Relaxed surfaces of MgLi5Hf18N24 (Cmmm)

Miller indices refer to the conventional cell with roughly a = 6.3 Å, b = 18.9 Å, c = 9.0 Å. A slab's termination, or an adsorbate's site, needn't be the most stable one. Unless it was free, the lattice is the bulk crystal's, which may come from another functional.

A (001) slab (36 Hf, 10 Li, 2 Mg and 48 N atoms), relaxed in r2SCAN with the first 48 atoms held:
96
Lattice="6.3072 0 0 -3.1536 9.4604 0 0 0 30.7665" pbc="T T F"
Hf 0 0 11.987
Li 3.154 0 11.987
N 1.575 1.578 11.987
N 4.732 1.578 11.987
Li 0 3.158 11.987
Hf 3.154 3.174 11.987
N -1.577 4.73 11.987
N 1.577 4.73 11.987
Hf 0 6.287 11.987
Li 3.154 6.302 11.987
N -1.578 7.883 11.987
N 1.578 7.883 11.987
N 0 0 14.199
Hf 1.584 1.59 14.194
Hf 4.723 1.59 14.194
N 3.154 3.15 14.182
Hf -1.577 4.73 14.214
Hf 1.577 4.73 14.214
N 0 6.311 14.182
Hf -1.57 7.871 14.194
Hf 1.57 7.871 14.194
N 3.154 0 14.29
N 0 3.153 14.292
N 3.154 6.307 14.292
Mg 0 0 16.474
Hf 3.154 0 16.474
N 1.552 1.548 16.474
N 4.755 1.548 16.474
Hf 0 3.187 16.474
Li 3.154 3.151 16.474
N -1.577 4.73 16.474
N 1.577 4.73 16.474
Li 0 6.309 16.474
Hf 3.154 6.273 16.474
N -1.601 7.912 16.474
N 1.601 7.912 16.474
N 0 0 18.749
N 3.154 0 18.659
N 0 3.153 18.656
Hf -1.577 4.73 18.734
Hf 1.577 4.73 18.734
N 3.154 6.307 18.656
Hf 1.584 1.59 18.755
Hf 4.723 1.59 18.755
N 3.154 3.15 18.767
N 0 6.311 18.767
Hf -1.57 7.871 18.755
Hf 1.57 7.871 18.755
Mg 0 0 7.512
Hf 3.154 0 7.487
Li 3.154 3.142 7.539
Hf 0 3.209 7.481
Li 0 6.318 7.539
Hf 3.154 6.251 7.481
N 1.544 1.538 7.574
N 4.763 1.538 7.574
N -1.577 4.73 7.584
N 1.577 4.73 7.584
N -1.61 7.923 7.574
N 1.61 7.923 7.574
N 3.154 0 9.581
N 0 3.159 9.572
N 3.154 6.301 9.572
Hf 1.583 1.589 9.728
Hf 4.724 1.589 9.728
Hf -1.577 4.73 9.718
Hf 1.577 4.73 9.718
Hf -1.571 7.871 9.728
Hf 1.571 7.871 9.728
N 0 0 9.812
N 3.154 3.147 9.819
N 0 6.313 9.819
Li 3.154 0 20.949
Hf 0 0 20.953
N 1.578 1.579 20.98
N 4.73 1.579 20.98
Li 0 3.159 20.95
Hf 3.154 3.157 20.961
N -1.577 4.73 20.985
N 1.577 4.73 20.985
Hf 0 6.303 20.961
Li 3.154 6.301 20.95
N -1.576 7.881 20.98
N 1.576 7.881 20.98
Hf 1.576 1.575 23.063
Hf 4.732 1.575 23.063
Hf -1.577 4.73 23.067
Hf 1.577 4.73 23.067
Hf -1.578 7.885 23.063
Hf 1.578 7.885 23.063
N 0 0 23.229
N 3.154 3.155 23.231
N 0 6.306 23.231
N 3.154 0 23.315
N 0 3.153 23.319
N 3.154 6.308 23.319

A (130) slab (54 Hf, 15 Li, 3 Mg and 72 N atoms), relaxed in r2SCAN with the first 48 atoms held:
144
Lattice="8.9743 0 0 0 13.3793 0 0 0 26.2014" pbc="T T F"
Li 0 0.002 11.976
N 2.293 0.003 11.977
N 6.682 0.003 11.977
Hf 2.281 2.216 11.97
N 4.487 2.23 11.972
Hf 6.694 2.216 11.97
N 0 2.268 11.977
Mg 0 4.46 11.974
N 2.275 4.46 11.974
Hf 4.487 4.46 11.974
N 6.699 4.46 11.974
N 0 6.652 11.971
Hf 2.281 6.704 11.978
N 4.487 6.69 11.976
Hf 6.694 6.704 11.978
Li 0 8.918 11.972
N 2.293 8.917 11.971
Hf 4.487 8.934 11.988
N 6.682 8.917 11.971
N 0 11.15 11.974
Hf 2.26 11.15 11.974
N 4.487 11.15 11.974
Hf 6.714 11.15 11.974
Hf 4.487 13.365 11.96
N 0 0.003 14.242
Hf 0 2.23 14.204
N 2.184 2.23 14.204
Li 4.487 2.23 14.204
N 6.79 2.23 14.204
N 0 4.457 14.166
Hf 2.281 4.464 14.218
N 4.487 4.462 14.204
Hf 6.694 4.464 14.218
Hf 0 6.714 14.228
N 2.182 6.69 14.204
Li 4.487 6.693 14.207
N 6.792 6.69 14.204
N 0 8.92 14.204
Hf 2.26 8.92 14.204
N 4.487 8.92 14.204
Hf 6.714 8.92 14.204
Hf 0 11.126 14.18
N 2.182 11.15 14.204
Li 4.487 11.146 14.2
N 6.792 11.15 14.204
Hf 2.281 13.375 14.19
N 4.487 13.378 14.204
Hf 6.694 13.375 14.19
N 4.487 2.23 7.375
N 4.487 6.693 7.376
N 4.487 11.147 7.382
N 2.328 4.465 7.54
N 6.647 4.465 7.54
Mg 0 8.923 7.535
N 2.3 8.92 7.523
N 6.674 8.92 7.523
N 0 11.085 7.548
N 2.327 13.375 7.538
N 6.647 13.375 7.538
N 0 2.234 7.579
Hf 2.15 2.224 7.585
Hf 6.824 2.224 7.585
Hf 4.487 4.426 7.645
Li 0 4.46 7.573
Hf 2.202 6.668 7.592
Hf 6.773 6.668 7.592
N 0 6.753 7.554
Hf 4.487 8.928 7.648
Hf 2.19 11.177 7.595
Hf 6.784 11.177 7.595
Li 0 13.374 7.567
Hf 4.487 0.025 7.659
N 4.487 0.007 9.705
N 2.207 2.229 9.683
N 6.767 2.229 9.683
N 4.487 4.45 9.698
N 2.214 6.69 9.684
N 6.761 6.69 9.684
N 0 8.917 9.748
N 4.487 8.923 9.695
N 2.211 11.151 9.687
N 6.764 11.151 9.687
Hf 2.184 0.002 9.774
Hf 6.79 0.002 9.774
Hf 0 2.204 9.784
Li 4.487 2.223 9.761
N 0 4.466 9.806
Hf 2.207 4.453 9.76
Hf 6.767 4.453 9.76
Hf 0 6.699 9.797
Li 4.487 6.691 9.76
Hf 2.207 8.925 9.784
Hf 6.767 8.925 9.784
Hf 0 11.166 9.82
Li 4.487 11.156 9.764
N 0 13.376 9.779
Hf 4.487 0 16.381
Hf 2.344 2.241 16.414
N 4.487 2.232 16.395
Hf 6.63 2.241 16.414
Li 0 4.471 16.409
Hf 4.487 4.468 16.385
Hf 2.321 6.688 16.412
N 4.487 6.691 16.391
Hf 6.653 6.688 16.412
Li 0 8.914 16.416
Hf 4.487 8.911 16.376
Hf 2.338 11.139 16.412
N 4.487 11.146 16.393
Hf 6.636 11.139 16.412
Mg 0 13.376 16.438
N 0 2.197 16.467
N 2.273 4.461 16.496
N 6.701 4.461 16.496
N 0 6.687 16.46
N 2.281 8.92 16.498
N 6.693 8.92 16.498
N 0 11.184 16.472
N 2.253 13.378 16.499
N 6.721 13.378 16.499
Hf 0 2.264 18.532
Hf 0 6.688 18.516
Hf 0 11.117 18.532
Hf 2.348 0.001 18.601
N 4.487 -0.001 18.611
Hf 6.626 0.001 18.601
N 2.155 2.23 18.63
Li 4.487 2.24 18.616
N 6.819 2.23 18.63
Hf 2.341 4.466 18.592
N 4.487 4.464 18.614
Hf 6.634 4.466 18.592
N 2.153 6.691 18.623
Li 4.487 6.69 18.605
N 6.821 6.691 18.623
Hf 2.341 8.912 18.594
N 4.487 8.916 18.608
Hf 6.634 8.912 18.594
N 2.156 11.148 18.628
Li 4.487 11.139 18.61
N 6.819 11.148 18.628
N 0 0.001 18.728
N 0 4.459 18.798
N 0 8.92 18.797
